Relaxed surfaces of MoTi2Fe6 (I41/amd)

Miller indices refer to the conventional cell with roughly a = 4.8 Å, c = 20.4 Å. A slab's termination, or an adsorbate's site, needn't be the most stable one. Unless it was free, the lattice is the bulk crystal's, which may come from another functional.

A (101) slab (36 Fe, 6 Mo and 12 Ti atoms, net moment 76.6 μB), relaxed in r2SCAN with the first 21 atoms held:
54
Lattice="4.8157 0 0 -2.4079 10.4774 0 0 0 28.5552" pbc="T T F"
Ti 1.204 7.948 11.832
Fe 1.204 3.579 12.037
Ti -1.204 9.687 12.242
Fe 0.002 1.656 12.82
Fe 2.406 1.656 12.82
Fe -1.204 6.894 12.822
Ti 3.612 4.172 13.414
Fe 1.204 10.187 13.599
Mo 1.204 5.783 13.794
Fe 1.204 3.025 14.38
Fe 0 8.264 14.38
Fe 2.408 8.264 14.38
Mo 1.204 0.268 14.966
Fe -1.204 6.341 15.161
Ti 3.612 1.879 15.347
Fe 0.002 4.395 15.941
Fe 2.406 4.395 15.941
Fe 1.204 9.634 15.939
Ti 1.204 6.841 16.518
Fe 1.204 2.472 16.724
Ti -1.204 8.58 16.929
Fe 1.204 5.122 7.488
Ti 1.204 0.322 7.804
Fe 0.009 2.783 8.109
Fe 2.399 2.783 8.109
Fe -1.204 7.685 8.094
Ti 3.612 5.179 8.806
Fe 3.612 0.86 8.895
Mo 1.204 6.918 9.263
Fe 0.007 9.328 9.622
Fe 2.401 9.328 9.622
Fe 1.204 4.129 9.671
Mo 1.204 1.374 10.306
Fe -1.204 7.433 10.469
Ti 3.612 2.948 10.683
Fe 3.612 0.237 11.229
Fe 0.001 5.495 11.268
Fe 2.407 5.495 11.268
Fe -0.001 0.558 17.5
Fe 2.409 0.558 17.5
Fe -1.204 5.807 17.516
Ti 3.612 3.087 18.093
Fe 1.204 9.095 18.279
Mo 1.204 4.652 18.449
Fe 1.204 1.873 19.143
Fe -0.008 7.203 19.108
Fe 2.416 7.203 19.108
Mo -1.204 9.594 19.503
Fe 3.612 5.229 19.839
Ti 3.612 0.806 19.939
Fe 0.003 3.317 20.614
Fe 2.405 3.317 20.614
Fe 1.204 8.765 20.636
Ti 1.204 5.755 20.917

A (101) slab (36 Fe, 6 Mo and 12 Ti atoms, net moment 74.8 μB), relaxed in r2SCAN with the first 21 atoms held:
54
Lattice="4.8157 0 0 -2.4079 10.4774 0 0 0 28.5654" pbc="T T F"
Ti 3.612 4.172 11.656
Fe 1.204 10.187 11.842
Mo 1.204 5.783 12.037
Fe 1.204 3.025 12.623
Fe 0 8.264 12.623
Fe 2.408 8.264 12.623
Mo 1.204 0.268 13.209
Fe -1.204 6.341 13.404
Ti 3.612 1.879 13.589
Fe 0.002 4.395 14.183
Fe 2.406 4.395 14.183
Fe 1.204 9.634 14.181
Ti 1.204 6.841 14.761
Fe 1.204 2.472 14.966
Ti -1.204 8.58 15.171
Fe 0.002 0.549 15.749
Fe 2.406 0.549 15.749
Fe -1.204 5.787 15.751
Ti 3.612 3.065 16.343
Fe 1.204 9.08 16.529
Mo 1.204 4.676 16.724
Mo 1.204 6.914 7.77
Fe 1.204 3.812 7.919
Fe -0.008 9.381 7.958
Fe 2.415 9.381 7.958
Fe -1.204 7.434 8.706
Mo 1.204 1.292 8.772
Ti 3.612 3.026 8.956
Fe 3.612 0.317 9.417
Fe -0.01 5.456 9.471
Fe 2.418 5.456 9.471
Ti 1.204 7.964 10.108
Fe 1.204 3.586 10.28
Ti -1.204 9.642 10.526
Fe -0.002 1.656 11.08
Fe 2.41 1.656 11.08
Fe -1.204 6.875 11.055
Fe 1.204 1.939 17.335
Fe 0.001 7.16 17.297
Fe 2.407 7.16 17.297
Mo -1.204 9.658 17.876
Fe 3.612 5.231 18.101
Ti 3.612 0.76 18.228
Fe -0.001 3.302 18.937
Fe 2.409 3.302 18.937
Fe 1.204 8.518 18.891
Ti 1.204 5.721 19.351
Fe 1.204 1.318 19.686
Ti -1.204 7.529 19.739
Fe 3.612 4.916 20.477
Fe 0.009 9.908 20.45
Fe 2.399 9.908 20.45
Ti 3.612 1.91 20.834
Fe 1.204 7.64 21.095

A (001) slab (24 Fe, 4 Mo and 8 Ti atoms, net moment 52 μB), relaxed in r2SCAN with the first 21 atoms held:
36
Lattice="4.8157 0 0 0 4.8157 0 0 0 34.2005" pbc="T T F"
Ti 2.408 3.612 11.555
Fe 0 0 12.449
Fe 0 2.408 12.449
Ti 2.408 1.204 13.342
Fe 1.202 3.612 14.14
Fe 3.614 3.612 14.14
Mo 0 1.204 14.998
Fe 2.408 0.002 15.855
Fe 2.408 2.406 15.855
Ti 0 3.612 16.654
Fe 1.204 1.204 17.547
Fe 3.612 1.204 17.547
Ti 2.408 3.612 18.441
Fe 0 0.002 19.239
Fe 0 2.406 19.239
Mo 2.408 1.204 20.096
Fe 1.206 3.612 20.954
Fe 3.61 3.612 20.954
Ti 0 1.204 21.752
Fe 2.408 0 22.646
Fe 2.408 2.408 22.646
Fe 1.149 3.612 7.377
Fe 3.666 3.612 7.377
Ti 0 1.204 8.3
Fe 2.408 2.412 9.015
Fe 2.408 4.812 9.015
Mo 0 3.612 9.935
Fe 1.206 1.204 10.759
Fe 3.61 1.204 10.759
Ti 0 3.612 23.545
Fe 1.197 1.204 24.322
Fe 3.619 1.204 24.322
Mo 2.408 3.612 25.12
Fe 0 2.437 26.054
Fe 0 4.787 26.054
Ti 2.408 1.204 26.607

A (103) slab (36 Fe, 6 Mo and 12 Ti atoms, net moment 78.5 μB), relaxed in r2SCAN with the first 18 atoms held:
54
Lattice="4.8157 0 0 -2.4079 12.4964 0 0 0 25.045" pbc="T T F"
Ti 3.612 0.714 11.33
Ti 1.204 4.808 11.28
Mo -1.204 9.009 11.305
Fe 3.612 3.459 11.802
Fe 1.204 7.615 11.79
Fe -1.204 11.785 11.796
Mo 1.204 2.065 12.287
Ti -1.204 6.266 12.313
Ti 1.204 10.36 12.262
Fe 3.612 2.07 13.764
Fe 0 4.145 13.761
Fe 2.408 4.145 13.761
Fe 1.204 6.22 13.758
Fe -0.002 8.317 13.765
Fe 2.41 8.317 13.765
Fe -1.204 10.393 13.761
Fe -0.002 12.47 13.756
Fe 2.41 12.47 13.756
Ti 3.612 3.6 7.546
Ti 1.204 7.496 7.547
Fe 1.204 2.05 7.736
Fe 1.204 10.443 7.713
Mo -1.204 11.764 7.692
Fe 3.612 6.228 7.798
Ti 3.612 0.687 8.399
Mo 1.204 4.819 8.485
Ti -1.204 9.043 8.455
Fe 1.204 0.69 9.835
Fe 0.003 2.742 9.813
Fe 2.405 2.742 9.813
Fe 3.612 4.855 9.845
Fe -0.005 6.928 9.831
Fe 2.413 6.928 9.831
Fe 1.204 9.014 9.804
Fe 0.014 11.1 9.847
Fe 2.394 11.1 9.847
Ti 1.204 2.023 15.187
Ti 1.204 10.432 15.241
Mo 3.612 6.229 15.251
Fe 3.612 0.673 15.725
Fe 1.204 4.831 15.715
Fe -1.204 9.007 15.726
Ti 3.612 3.465 16.263
Ti 1.204 7.587 16.251
Mo -1.204 11.775 16.251
Fe 0.021 1.366 17.645
Fe 2.387 1.366 17.645
Fe 1.204 3.422 17.632
Fe -0.014 5.532 17.647
Fe 2.422 5.532 17.647
Fe 0.01 9.711 17.642
Fe 2.398 9.711 17.642
Fe 1.204 11.766 17.64
Fe -1.204 7.595 17.651

A (116) slab (60 Fe, 10 Mo and 20 Ti atoms, net moment 129.3 μB), relaxed in r2SCAN with the first 36 atoms held:
90
Lattice="6.8105 0 0 0 14.434 0 0 0 25.563" pbc="T T F"
Ti 2.554 5.957 10.934
Ti 4.257 13.174 10.934
Ti 2.554 1.207 10.996
Fe 6.809 2.373 10.961
Mo 4.257 3.582 10.965
Fe 6.809 4.791 10.969
Fe 0 7.191 10.965
Ti 4.257 8.424 10.996
Fe 0.001 9.59 10.961
Mo 2.554 10.799 10.965
Fe 0.001 12.008 10.969
Fe 0 14.408 10.965
Fe 5.109 1.17 12.161
Fe 1.704 3.584 12.174
Fe 5.108 5.986 12.168
Fe 1.701 8.387 12.161
Fe 5.106 10.801 12.174
Fe 1.703 13.203 12.168
Ti 5.959 3.547 13.34
Ti 0.851 10.764 13.34
Mo 0.851 1.172 13.371
Fe 3.404 2.381 13.375
Fe 3.405 4.78 13.371
Ti 0.851 6.014 13.402
Fe 3.407 7.18 13.366
Mo 5.959 8.389 13.371
Fe 3.407 9.598 13.375
Fe 3.405 11.997 13.371
Ti 5.959 13.231 13.402
Fe 3.404 14.397 13.366
Fe 5.109 1.174 14.58
Fe 1.703 3.575 14.573
Fe 5.106 5.977 14.567
Fe 1.701 8.391 14.58
Fe 5.108 10.792 14.573
Fe 1.704 13.194 14.567
Fe 5.43 0.992 7.385
Fe 1.344 3.742 7.381
Fe 5.518 5.997 7.385
Fe 1.381 8.209 7.385
Fe 5.467 10.959 7.381
Fe 1.292 13.214 7.385
Fe 3.396 2.375 8.453
Fe 3.406 4.798 8.462
Fe 3.416 7.174 8.453
Fe 3.415 9.592 8.453
Fe 3.404 12.015 8.462
Fe 3.395 14.391 8.453
Ti 0.876 1.192 8.631
Ti 5.935 8.409 8.631
Ti 5.881 3.582 8.683
Mo 0.891 5.976 8.688
Ti 0.93 10.799 8.683
Mo 5.92 13.193 8.688
Fe 5.073 1.174 9.72
Fe 1.73 3.57 9.719
Fe 5.093 6 9.726
Fe 1.738 8.391 9.72
Fe 5.08 10.787 9.719
Fe 1.718 13.217 9.726
Ti 2.582 1.128 15.733
Fe 0.003 2.365 15.747
Fe 0.011 4.771 15.748
Ti 4.228 8.345 15.733
Fe 6.808 9.582 15.747
Fe 6.799 11.988 15.748
Ti 4.241 3.607 15.777
Mo 2.579 5.977 15.762
Fe 0.006 7.189 15.762
Ti 2.569 10.824 15.777
Mo 4.231 13.194 15.762
Fe 6.805 14.406 15.762
Fe 1.692 3.544 17.038
Fe 5.118 10.761 17.038
Fe 5.133 1.154 17.057
Fe 5.149 6.002 17.055
Fe 1.677 8.371 17.057
Fe 1.661 13.219 17.055
Mo 5.871 3.572 17.883
Mo 0.939 10.789 17.883
Ti 0.806 1.227 18.049
Ti 0.903 5.912 17.994
Ti 6.005 8.444 18.049
Ti 5.907 13.129 17.994
Fe 3.421 2.369 18.174
Fe 3.434 4.765 18.156
Fe 3.427 7.182 18.155
Fe 3.39 9.586 18.174
Fe 3.377 11.982 18.156
Fe 3.384 14.399 18.155

A (100) slab (60 Fe, 10 Mo and 20 Ti atoms, net moment 127.9 μB), relaxed in r2SCAN with the first 36 atoms held:
90
Lattice="4.8157 0 0 0 20.394 0 0 0 25.5374" pbc="T T F"
Fe 3.612 1.692 10.964
Fe 1.204 5.099 10.962
Fe 3.612 8.505 10.96
Fe 1.204 11.889 10.96
Fe 3.612 15.296 10.962
Fe 1.204 18.702 10.964
Fe 0 0 12.166
Fe 2.408 0 12.166
Mo 1.204 2.549 12.166
Ti 3.612 4.205 12.166
Fe 0.002 6.79 12.166
Fe 2.406 6.79 12.166
Ti 1.204 9.304 12.166
Ti 3.612 11.091 12.166
Fe 2.41 13.604 12.166
Fe 4.814 13.604 12.166
Ti 1.204 16.189 12.166
Mo 3.612 17.845 12.166
Fe 3.612 1.692 13.368
Fe 1.204 5.099 13.37
Fe 3.612 8.505 13.372
Fe 1.204 11.889 13.372
Fe 3.612 15.296 13.37
Fe 1.204 18.702 13.368
Ti 1.204 0.893 14.574
Fe 0.002 3.407 14.574
Fe 2.406 3.407 14.574
Ti 3.612 5.992 14.574
Mo 1.204 7.648 14.574
Fe 0 10.197 14.574
Fe 2.408 10.197 14.574
Mo 3.612 12.746 14.574
Ti 1.204 14.402 14.574
Fe 2.41 16.987 14.574
Fe 4.814 16.987 14.574
Ti 3.612 19.501 14.574
Fe 0 0 7.343
Fe 2.408 0 7.343
Fe 2.41 6.769 7.382
Fe 4.814 6.769 7.382
Fe 0.002 13.625 7.382
Fe 2.406 13.625 7.382
Ti 3.612 4.164 7.474
Ti 1.204 16.23 7.474
Ti 1.204 9.281 7.564
Ti 3.612 11.113 7.564
Mo 1.204 2.448 7.683
Mo 3.612 17.946 7.683
Fe 3.612 1.704 8.473
Fe 1.204 5.053 8.473
Fe 3.612 8.524 8.481
Fe 1.204 11.87 8.481
Fe 3.612 15.341 8.473
Fe 1.204 18.69 8.473
Ti 1.204 0.861 9.798
Fe 2.413 3.405 9.791
Fe 4.811 3.405 9.791
Ti 3.612 6.015 9.765
Mo 1.204 7.614 9.77
Fe 0 10.197 9.776
Fe 2.408 10.197 9.776
Mo 3.612 12.78 9.77
Ti 1.204 14.379 9.765
Fe 0.005 16.989 9.791
Fe 2.403 16.989 9.791
Ti 3.612 19.533 9.798
Fe 3.612 1.663 15.81
Fe 1.204 5.124 15.825
Fe 3.612 8.475 15.815
Fe 1.204 11.919 15.815
Fe 3.612 15.27 15.825
Fe 1.204 18.731 15.81
Mo 1.204 2.488 16.843
Mo 3.612 17.906 16.843
Ti 3.612 4.259 16.902
Ti 1.204 9.284 16.866
Ti 3.612 11.11 16.866
Ti 1.204 16.135 16.902
Fe 0 0 17.085
Fe 2.408 0 17.085
Fe 0.002 6.785 17.083
Fe 2.405 6.785 17.083
Fe 2.41 13.609 17.083
Fe 4.813 13.609 17.083
Fe 3.612 2.064 18.146
Fe 1.204 18.33 18.146
Fe 1.204 4.664 18.159
Fe 3.612 8.803 18.153
Fe 1.204 11.591 18.153
Fe 3.612 15.73 18.159

A (112) slab (48 Fe, 8 Mo and 16 Ti atoms, net moment 100.8 μB), relaxed in r2SCAN:
72
Lattice="6.8105 0 0 0 10.7506 0 0 0 27.6196" pbc="T T F"
Fe 6.782 4.378 7.431
Fe 1.626 5.894 7.869
Fe 2.144 0.301 8.069
Ti 2.506 3.215 8.06
Ti 0.689 8.406 8.114
Fe 0.001 2.12 8.388
Fe 3.404 7.543 8.395
Fe 5.113 3.702 8.949
Fe 5.004 9.201 8.898
Mo 5.909 6.406 9.059
Mo 4.333 1.098 9.206
Fe 3.408 5.353 9.45
Fe 0.039 10.707 9.443
Fe 1.704 1.601 10.004
Fe 1.71 6.972 10.035
Ti 0.804 4.347 10.104
Ti 2.537 9.644 10.128
Fe 3.404 3.224 10.594
Fe 6.774 8.591 10.575
Fe 5.085 4.816 11.123
Ti 4.262 7.465 11.119
Fe 5.124 10.194 11.119
Ti 5.999 2.121 11.178
Fe 3.4 1.073 11.673
Fe 6.799 6.449 11.66
Fe 1.701 2.672 12.195
Mo 2.545 5.36 12.192
Fe 1.695 8.042 12.194
Mo 0.857 10.749 12.189
Fe 6.802 4.281 12.74
Fe 3.411 9.657 12.734
Fe 5.111 0.531 13.28
Ti 4.248 3.259 13.29
Fe 5.102 5.909 13.276
Ti 5.964 8.63 13.278
Fe 6.809 2.139 13.823
Fe 3.403 7.515 13.796
Ti 2.559 1.024 14.341
Fe 1.697 3.745 14.343
Ti 0.842 6.395 14.329
Fe 1.706 9.123 14.34
Fe 3.397 5.373 14.879
Fe 0.005 10.748 14.885
Fe 5.1 1.612 15.426
Mo 5.95 4.294 15.428
Fe 5.106 6.983 15.424
Mo 4.262 9.655 15.43
Fe 6.805 8.581 15.947
Fe 3.394 3.205 15.959
Ti 2.593 7.534 16.442
Ti 0.857 2.189 16.501
Fe 1.68 4.838 16.497
Fe 1.719 10.21 16.5
Fe 3.369 1.063 17.044
Fe 6.809 6.43 17.026
Ti 5.942 0.01 17.492
Ti 4.209 5.307 17.516
Fe 5.116 2.682 17.585
Fe 5.109 8.053 17.616
Fe 0.003 4.301 18.17
Fe 3.444 9.698 18.176
Mo 0.928 8.556 18.413
Mo 2.504 3.248 18.56
Fe 1.599 0.453 18.721
Fe 1.708 5.952 18.671
Fe 6.81 2.111 19.224
Fe 3.406 7.534 19.231
Ti 4.095 1.249 19.506
Ti 5.911 6.439 19.559
Fe 5.55 9.353 19.551
Fe 5.031 3.76 19.751
Fe 3.376 5.276 20.189

A (107) slab (60 Fe, 10 Mo and 20 Ti atoms, net moment 127.1 μB), relaxed in r2SCAN with the first 34 atoms held:
90
Lattice="4.8157 0 0 -2.4079 19.6996 0 0 0 26.884" pbc="T T F"
Fe 0 7.338 11.23
Fe 2.408 7.338 11.23
Fe -1.204 17.188 11.23
Mo 1.204 1.898 11.542
Fe 3.612 3.371 11.654
Ti 1.204 4.816 11.712
Fe 1.204 9.242 12.056
Fe -0.002 19.094 12.055
Fe 2.41 19.094 12.055
Ti 1.204 13.635 12.336
Fe -1.204 15.128 12.477
Ti 1.204 16.621 12.618
Fe 3.612 1.314 12.898
Fe -0.002 11.162 12.899
Fe 2.41 11.162 12.899
Ti 3.612 5.741 13.241
Fe 1.204 7.186 13.3
Mo 3.612 8.658 13.412
Fe 0 3.218 13.723
Fe 2.408 3.218 13.723
Fe -1.204 13.068 13.723
Mo -1.204 17.478 14.035
Fe 1.204 18.95 14.146
Ti 1.204 0.695 14.205
Fe 1.204 5.122 14.549
Fe -0.002 14.974 14.547
Fe 2.41 14.974 14.547
Ti 1.204 9.515 14.828
Fe -1.204 11.008 14.97
Ti 1.204 12.5 15.111
Fe -0.002 7.042 15.392
Fe 2.41 7.042 15.392
Fe 1.204 16.893 15.391
Ti 3.612 1.62 15.734
Fe 1.204 3.753 7.443
Ti 3.612 2.146 7.543
Ti 3.612 5.157 7.844
Fe 0.039 19.263 7.915
Fe 2.369 19.263 7.915
Fe 3.612 9.48 7.953
Fe 1.204 15.731 8.247
Ti -1.204 13.987 8.376
Fe 1.204 1.569 8.625
Fe -0.036 11.423 8.729
Fe 2.444 11.423 8.729
Mo -1.204 16.92 8.656
Fe 3.612 7.477 9.112
Mo 1.204 5.969 9.186
Ti 1.204 8.921 9.249
Fe 1.204 13.393 9.477
Fe 0.007 3.481 9.554
Fe 2.401 3.481 9.554
Ti 1.204 17.805 9.941
Fe -1.204 19.281 9.971
Ti 3.612 1.047 10.182
Fe 3.612 5.426 10.412
Fe 0.011 15.291 10.388
Fe 2.397 15.291 10.388
Ti -1.204 9.862 10.761
Fe 1.204 11.318 10.784
Mo -1.204 12.776 10.949
Fe 1.204 3.069 15.824
Mo 3.612 4.503 15.926
Fe 3.612 8.951 16.176
Fe -0.011 18.79 16.224
Fe 2.418 18.79 16.224
Mo -1.204 13.351 16.494
Fe 1.204 14.812 16.656
Ti -1.204 16.261 16.676
Fe 0.012 10.853 17.039
Fe 2.396 10.853 17.039
Fe 1.204 1.026 17.106
Ti 1.204 5.359 17.431
Fe 3.612 6.87 17.47
Ti 1.204 8.356 17.472
Fe -0.032 2.942 17.934
Fe 2.44 2.942 17.934
Fe 1.204 12.738 17.966
Mo 3.612 0.439 18.103
Ti 1.204 17.162 18.185
Fe -1.204 18.672 18.358
Fe -0.036 14.702 18.712
Fe 2.444 14.702 18.712
Fe 3.612 4.895 18.784
Mo 3.612 9.301 18.768
Ti -1.204 12.179 19.091
Fe 1.204 10.467 19.224
Fe 0.027 7.085 19.452
Fe 2.381 7.085 19.452
Fe -1.204 16.633 19.479

A (213) slab (60 Fe, 10 Mo and 20 Ti atoms, net moment 127.8 μB), relaxed in r2SCAN with the first 33 atoms held:
90
Lattice="10.7506 0 0 1.0786 10.7142 0 0 0 24.2102" pbc="T T F"
Fe 9.672 2.273 10.699
Fe 6.44 5.843 10.698
Fe 3.232 9.417 10.701
Ti 3.18 2.927 11.456
Ti 10.789 6.49 11.483
Mo 7.524 10.065 11.469
Fe 3.757 0.163 11.726
Fe 9.133 0.163 11.726
Fe 7.528 1.947 11.727
Fe 0.526 3.734 11.722
Fe 5.902 3.737 11.723
Fe 4.297 5.52 11.726
Fe 2.692 7.303 11.729
Fe 8.067 7.306 11.73
Fe 1.065 9.093 11.725
Mo 1.07 0.975 11.983
Ti 8.555 4.55 11.969
Ti 5.414 8.113 11.996
Fe 5.362 1.623 12.751
Fe 2.153 5.196 12.754
Fe 9.672 8.767 12.753
Ti 9.71 2.269 13.536
Mo 6.445 5.845 13.522
Ti 3.18 9.42 13.509
Fe 3.218 1.299 13.779
Fe 1.613 3.083 13.782
Fe 6.988 3.085 13.783
Fe 10.737 4.873 13.779
Fe 3.757 6.657 13.779
Fe 9.133 6.657 13.779
Fe 7.528 8.441 13.78
Fe 5.902 10.23 13.776
Fe 11.277 10.228 13.775
Ti 4.296 0.618 7.482
Fe 9.046 4.989 7.55
Fe 5.697 8.523 7.547
Fe 1.507 1.206 7.593
Fe 6.993 1.499 7.603
Fe 5.44 3.252 7.61
Ti 1.133 4.335 7.571
Fe 3.798 5.094 7.625
Fe 2.267 6.897 7.576
Fe 11.372 8.709 7.567
Fe 9.73 10.399 7.615
Mo 8.689 7.812 7.697
Ti 9.585 2.328 8.054
Ti 6.484 5.78 8.055
Mo 3.245 9.404 8.117
Fe 3.216 2.889 8.533
Fe 10.761 6.508 8.543
Fe 7.493 10.054 8.553
Mo 7.512 3.569 9.45
Ti 10.741 -0.001 9.504
Ti 4.253 7.109 9.486
Fe 1.062 2.583 9.627
Fe 6.958 7.956 9.647
Fe 2.687 0.814 9.679
Fe 8.041 0.785 9.659
Fe 4.807 4.35 9.655
Fe 10.201 4.405 9.658
Fe 8.615 6.158 9.679
Fe 1.576 7.933 9.659
Fe 5.381 9.725 9.672
Ti 5.423 1.624 9.976
Mo 2.16 5.187 9.971
Ti 9.633 8.775 9.952
Ti 7.499 0.338 13.985
Ti 4.339 3.911 14.013
Mo 1.083 7.477 14.029
Fe 8.59 4.544 14.846
Fe 1.068 0.967 14.853
Fe 5.364 8.112 14.85
Mo 5.395 1.648 15.472
Ti 9.717 8.788 15.535
Ti 2.155 5.231 15.559
Fe 8.063 2.415 15.847
Mo 10.706 3.221 15.793
Fe 6.414 4.214 15.832
Fe 4.818 5.947 15.843
Fe 3.189 7.815 15.841
Fe 1.622 9.551 15.836
Fe 9.624 0.656 15.854
Fe 2.686 2.446 15.876
Fe 10.222 5.996 15.865
Ti 7.479 6.762 15.926
Fe 6.986 9.612 15.855
Ti 4.322 10.445 15.981
Fe 7.41 0.367 16.802
Fe 4.32 3.782 16.816
Fe 1.045 7.441 16.797

A (105) slab (48 Fe, 8 Mo and 16 Ti atoms, net moment 102 μB), relaxed in r2SCAN with the first 29 atoms held:
72
Lattice="4.8157 0 0 -2.4079 15.7773 0 0 0 26.9808" pbc="T T F"
Mo 3.612 2.726 11.364
Fe 1.204 1.254 11.487
Fe -0.002 9.142 11.488
Fe 2.41 9.142 11.488
Ti 1.204 15.596 11.657
Fe 1.204 11.17 12.017
Ti 1.204 6.788 12.435
Fe 3.612 5.292 12.531
Fe 0 13.181 12.531
Fe 2.408 13.181 12.531
Ti 1.204 3.796 12.628
Fe -1.204 15.191 13.046
Ti -1.204 10.766 13.406
Fe -0.002 1.443 13.575
Fe 2.41 1.443 13.575
Fe 1.204 9.33 13.576
Mo 3.612 7.858 13.699
Fe 3.612 3.455 14.088
Mo 1.204 14.828 14.477
Fe -0.002 5.467 14.601
Fe 2.41 5.467 14.601
Fe -1.204 13.357 14.599
Ti 1.204 11.921 14.77
Fe 1.204 7.496 15.13
Ti 1.204 3.114 15.548
Fe 3.612 1.617 15.644
Fe 0 9.506 15.644
Fe 2.408 9.506 15.644
Ti 1.204 0.121 15.74
Fe 3.612 0.688 7.344
Fe 0.029 8.437 7.487
Fe 2.379 8.437 7.487
Fe -1.204 10.715 7.803
Mo -1.204 15.145 7.819
Fe 1.204 5.144 8.258
Fe -0.034 12.77 8.368
Fe 2.442 12.77 8.368
Mo 3.612 6.357 8.511
Ti 3.612 3.395 8.65
Fe 1.204 14.779 8.903
Ti 1.204 10.459 9.2
Fe -0.001 1.061 9.401
Fe 2.409 1.061 9.401
Fe -1.204 8.971 9.406
Ti 1.204 7.502 9.641
Fe 1.204 3.097 9.843
Ti -1.204 14.431 10.364
Fe 0.011 5.107 10.458
Fe 2.397 5.107 10.458
Fe 1.204 12.969 10.452
Mo -1.204 11.549 10.566
Fe 3.612 7.128 11.015
Fe -1.204 11.512 16.147
Ti 3.612 7.098 16.504
Fe 1.204 5.673 16.696
Fe 0.007 13.553 16.685
Fe 2.401 13.553 16.685
Mo 3.612 4.177 16.768
Fe 1.204 15.553 17.272
Mo 1.204 11.169 17.449
Fe 0.014 1.792 17.739
Fe 2.393 1.792 17.739
Fe -1.204 9.69 17.761
Ti 1.204 8.26 17.86
Fe 1.204 3.814 18.226
Ti -1.204 15.143 18.507
Ti -1.204 12.165 18.647
Fe -0.039 5.866 18.745
Fe 2.446 5.866 18.745
Fe 1.204 13.606 18.832
Fe -1.204 7.902 19.229
Ti 3.612 3.465 19.367

A (102) slab (60 Fe, 10 Mo and 20 Ti atoms, net moment 129.3 μB), relaxed in r2SCAN with the first 36 atoms held:
90
Lattice="4.8157 0 0 0 22.554 0 0 0 25.2202" pbc="T T F"
Fe 0 6.136 10.616
Fe 2.408 6.136 10.616
Fe 3.612 4.093 10.98
Ti 1.204 12.582 10.997
Fe 1.204 15.368 10.984
Ti 1.204 18.221 10.997
Fe 0.002 2.027 11.338
Fe 2.406 2.027 11.338
Mo 3.612 8.441 11.705
Fe 3.612 11.26 11.705
Mo 3.612 14.079 11.705
Fe 1.204 22.537 11.705
Fe 0.002 20.493 12.071
Fe 2.406 20.493 12.071
Ti 1.204 4.3 12.412
Fe 1.204 7.152 12.425
Ti 1.204 9.938 12.412
Fe 3.612 18.427 12.429
Fe 0 16.384 12.793
Fe 2.408 16.384 12.793
Ti 3.612 0.277 13.175
Fe 3.612 3.063 13.161
Ti 3.612 5.915 13.175
Fe 1.204 14.341 13.158
Fe 2.41 12.276 13.516
Fe 4.814 12.276 13.516
Mo 1.204 1.774 13.882
Fe 3.612 10.232 13.882
Mo 1.204 18.69 13.882
Fe 1.204 21.509 13.882
Fe 2.41 8.188 14.248
Fe 4.814 8.188 14.248
Fe 1.204 6.122 14.606
Ti 3.612 14.548 14.589
Fe 3.612 17.401 14.602
Ti 3.612 20.187 14.589
Fe 3.612 13.027 7.291
Fe 1.204 2.455 7.599
Fe 2.423 0.073 7.738
Fe 4.801 0.073 7.738
Mo 3.612 10.455 7.655
Mo 3.612 16.087 7.732
Fe 1.204 9.223 7.906
Fe 3.612 20.542 8.084
Ti 1.204 11.993 8.153
Ti 1.204 6.384 8.266
Fe 0.001 18.408 8.461
Fe 2.407 18.408 8.461
Fe 3.612 4.996 8.697
Fe 1.204 16.377 8.77
Ti 3.612 2.296 8.882
Ti 3.612 7.991 8.907
Fe 0.009 14.295 9.13
Fe 2.399 14.295 9.13
Mo 1.204 20.694 9.43
Fe 1.204 1.032 9.504
Mo 1.204 3.874 9.641
Fe 3.612 12.303 9.555
Fe 0.012 10.24 9.92
Fe 2.396 10.24 9.92
Fe 1.204 8.189 10.228
Fe 3.612 19.468 10.24
Ti 3.612 16.598 10.293
Ti 3.612 22.231 10.255
Fe 0.007 4.085 14.959
Fe 2.401 4.085 14.959
Fe 3.612 2.04 15.323
Ti 1.204 10.491 15.326
Fe 1.204 13.294 15.339
Ti 1.204 16.189 15.408
Fe 0.001 22.544 15.74
Fe 2.407 22.544 15.74
Mo 3.612 6.336 15.938
Fe 3.612 9.114 16.12
Mo 3.612 11.971 16.091
Fe 1.204 20.477 16.073
Fe 2.415 18.499 16.41
Fe 4.809 18.499 16.41
Ti 1.204 2.292 16.654
Ti 1.204 7.819 16.696
Fe 3.612 16.375 16.787
Fe 1.204 5.132 16.858
Fe 2.43 14.317 17.099
Fe 4.793 14.317 17.099
Ti 3.612 3.949 17.306
Ti 3.612 20.784 17.339
Fe 3.612 1.219 17.546
Fe 1.204 12.232 17.47
Fe 0.032 10.163 17.788
Fe 2.376 10.163 17.788
